CaPb3Se2S2 (P4/mmm)

CaPb3Se2S2 was derived from CaSn3Se4 (Pm-3m; itself a randomly generated crystal) by replacing 50% of the Se by S in an ordered pattern, then replacing Sn by Pb.

How was it computed?
Our DFT code relaxed the cell in PBEsol, with our DFT code's soft PAW datasets, plane waves to 420 eV, Gaussian smearing of 0.02 eV. That geometry also served for the hybrid HSEsol (our DFT code) and LAK (VASP). A copy was also relaxed with the machine-learned potential PET-MAD-S 1.6.

Computing times, on virtual CPUs of a shared Intel Xeon (Granite Rapids) server
Method | k-points | One run
PBEsol (our DFT code) | 5×5×5 | 13 s on 1 CPU
LAK (VASP) | 5×5×5 | not given
HSEsol (our DFT code) | 3×3×3 | 85 s on 2 CPUs
PET-MAD-S 1.6 | n/a | under 1 s on 1 CPU
One run is the wall time to compute the 8-atom cell from scratch, at fixed geometry with those k-points, plus any analysis of its bands, orbitals and charges, which differs between methods.

Spin-orbit coupling is left out of the properties listed below, though the crystal holds Pb. The formation energy's elemental references include the S8 molecule.

Where are the atoms?
Tetragonal, P4/mmm (No. 123), with a = 5.950 Å, c = 5.963 Å
Ca 1d (1/2, 1/2, 1/2)
S 1a (0, 0, 0), 1c (1/2, 1/2, 0)
Se 2e (0, 1/2, 1/2)
Pb 2f (0, 1/2, 0), 1b (0, 0, 1/2)

Ca has 2 S at 2.98 and 4 Se at 2.97 Å.

What does the calculation predict?
Property | Method and value
Band gap (eV) | PBEsol gives 0.10, HSEsol gives 0.44, LAK gives 0.82
Formation energy (eV/atom) | PBEsol gives −0.927, PET-MAD-S 1.6 gives −1.096
Volume per atom (Å³) | PBEsol gives 26.39, PET-MAD-S 1.6 gives 27.42
Bulk modulus (GPa) | PBEsol gives 57, PET-MAD-S 1.6 gives 55
Harmonic-mean electron mass (m_e) | LAK gives 0.196
Harmonic-mean hole mass (m_e) | LAK gives 0.14
Shear modulus (GPa) | PBEsol gives 31, PET-MAD-S 1.6 gives 29

The PBEsol gap is so narrow that the bands may be crossed or inverted.

What is known of its stability?
At 0 K, PBEsol finds no imaginary vibration at the zone centre.